Relaxed surfaces of Co2TiAl (Fm-3m)

Miller indices refer to the conventional cell with roughly a = 5.8 Å. A slab's termination, or an adsorbate's site, needn't be the most stable one. Unless it was free, the lattice is the bulk crystal's, which may come from another functional.

A (110) slab (6 Al, 12 Co and 6 Ti atoms), relaxed in r2SCAN:
24
Lattice="4.1602 0 0 0 5.6913 0 0 0 25.1006" pbc="T T F"
Al 2.08 0 7.314
Co 0 1.381 7.443
Ti 2.08 2.846 7.38
Co 0 4.31 7.443
Ti 0 0 9.429
Co 2.08 1.433 9.427
Al 0 2.846 9.423
Co 2.08 4.258 9.427
Al 2.08 0 11.512
Co 0 1.426 11.509
Ti 2.08 2.846 11.512
Co 0 4.265 11.509
Ti 0 0 13.589
Co 2.08 1.419 13.591
Al 0 2.846 13.588
Co 2.08 4.272 13.591
Al 2.08 0 15.677
Co 0 1.413 15.673
Ti 2.08 2.846 15.671
Co 0 4.279 15.673
Ti 0 0 17.721
Co 2.08 1.465 17.658
Co 2.08 4.227 17.658
Al 0 2.846 17.786

A (331) slab (16 Al, 32 Co and 16 Ti atoms, net moment 0.4 μB), relaxed in r2SCAN:
64
Lattice="4.1602 0 0 0 17.5733 0 0 0 26.1523" pbc="T T F"
Co 0 15.8 7.535
Al 2.08 17.091 7.753
Co 0 0.862 8.092
Ti 2.08 2.275 8.406
Ti 0 10.909 8.55
Co 0 3.693 8.783
Co 2.08 12.423 8.807
Al 2.08 5.073 8.995
Al 0 13.805 9.037
Co 0 6.396 9.428
Co 2.08 15.173 9.364
Ti 2.08 7.85 9.681
Ti 0 16.571 9.717
Co 2.08 0.432 10.07
Co 0 9.201 10.121
Al 0 1.788 10.38
Al 2.08 10.537 10.38
Co 2.08 3.169 10.711
Co 0 11.909 10.715
Ti 0 4.562 11.037
Ti 2.08 13.314 11.054
Co 2.08 5.956 11.372
Co 0 14.682 11.399
Al 0 7.31 11.718
Al 2.08 16.086 11.712
Co 2.08 8.678 12.046
Co 0 17.483 12.081
Ti 2.08 1.296 12.415
Ti 0 10.068 12.427
Co 0 2.68 12.74
Co 2.08 11.439 12.757
Al 2.08 4.067 13.061
Al 0 12.824 13.091
Co 0 5.452 13.396
Co 2.08 14.211 13.412
Ti 2.08 6.823 13.725
Ti 0 15.595 13.738
Co 0 8.213 14.106
Co 2.08 16.981 14.072
Al 0 0.805 14.44
Al 2.08 9.581 14.434
Co 2.08 2.209 14.753
Co 0 10.935 14.78
Ti 0 3.577 15.098
Ti 2.08 12.329 15.116
Co 2.08 4.982 15.437
Co 0 13.722 15.441
Al 0 6.354 15.772
Al 2.08 15.102 15.773
Co 2.08 7.69 16.031
Co 0 16.459 16.082
Ti 2.08 0.32 16.435
Ti 0 9.041 16.471
Co 2.08 10.495 16.724
Co 0 1.718 16.789
Al 2.08 3.086 17.116
Al 0 11.818 17.158
Co 0 4.468 17.345
Co 2.08 13.198 17.37
Ti 2.08 5.982 17.602
Ti 0 14.616 17.746
Co 2.08 16.029 18.061
Al 0 17.374 18.4
Co 2.08 1.091 18.617

A (111) slab (8 Al, 16 Co and 8 Ti atoms), relaxed in r2SCAN with the first 12 atoms held:
32
Lattice="4.1602 0 0 0 7.0497 0 0 0 27.2947" pbc="T T F"
Co 2.08 3.288 11.548
Co 0 6.813 11.548
Al 2.08 0.912 12.388
Al 0 4.437 12.388
Co 0 2.061 13.228
Co 2.08 5.585 13.228
Ti 2.08 3.209 14.067
Ti 0 6.734 14.067
Co 2.08 0.833 14.907
Co 0 4.358 14.907
Al 0 1.982 15.746
Al 2.08 5.507 15.746
Ti 2.08 0.991 7.478
Ti 0 4.516 7.478
Co 0 2.174 8.305
Co 2.08 5.699 8.305
Al 2.08 3.339 8.972
Al 0 6.864 8.972
Co 2.08 0.984 9.847
Co 0 4.509 9.847
Ti 0 2.131 10.711
Ti 2.08 5.656 10.711
Co 2.08 3.136 16.553
Co 0 6.661 16.553
Ti 2.08 0.77 17.427
Ti 0 4.294 17.427
Co 0 1.905 18.285
Co 2.08 5.43 18.285
Al 2.08 3.079 19.028
Al 0 6.604 19.028
Co 2.08 0.679 19.746
Co 0 4.204 19.746

A (210) slab (16 Al, 32 Co and 16 Ti atoms), relaxed in r2SCAN:
64
Lattice="5.8835 0 0 0 12.8132 0 0 0 25.1531" pbc="T T F"
Ti 0 1.087 7.47
Al 2.942 1.051 7.456
Co 1.464 12.085 8.125
Co 4.419 12.085 8.125
Co 1.362 5.772 8.155
Co 4.522 5.772 8.155
Al 0 3.751 8.64
Ti 2.942 3.806 8.609
Ti 0 10.051 8.649
Al 2.942 10.105 8.589
Co 1.457 1.808 9.292
Co 4.427 1.808 9.292
Co 1.543 8.163 9.325
Co 4.34 8.163 9.325
Ti 0 6.237 10.011
Al 2.942 6.228 10.002
Al 0 12.64 9.987
Ti 2.942 12.631 9.984
Co 1.5 4.274 10.625
Co 4.383 4.274 10.625
Co 1.455 10.692 10.585
Co 4.428 10.692 10.585
Al 0 8.746 11.228
Ti 2.942 8.757 11.237
Ti 0 2.37 11.271
Al 2.942 2.352 11.265
Co 1.467 0.425 11.931
Co 4.417 0.425 11.931
Co 1.481 6.818 11.969
Co 4.403 6.818 11.969
Al 0 4.884 12.593
Ti 2.942 4.888 12.597
Ti 0 11.283 12.557
Al 2.942 11.287 12.561
Co 1.475 2.933 13.222
Co 4.409 2.933 13.222
Co 1.461 9.353 13.184
Co 4.422 9.353 13.184
Al 0 1.006 13.888
Ti 2.942 0.988 13.882
Ti 0 7.414 13.916
Al 2.942 7.425 13.925
Co 1.441 11.897 14.528
Co 4.442 11.897 14.528
Co 1.487 5.479 14.568
Co 4.397 5.479 14.568
Ti 2.942 9.934 15.142
Ti 0 3.54 15.169
Al 2.942 3.531 15.166
Al 0 9.943 15.151
Co 1.399 8.008 15.828
Co 4.485 8.008 15.828
Co 1.485 1.55 15.862
Co 4.399 1.55 15.862
Ti 2.942 6.12 16.504
Ti 0 12.365 16.544
Al 2.942 12.42 16.513
Al 0 6.066 16.565
Co 1.478 4.086 17.028
Co 4.406 4.086 17.028
Co 1.58 10.399 16.998
Co 4.304 10.399 16.998
Al 0 2.307 17.697
Ti 2.942 2.271 17.684
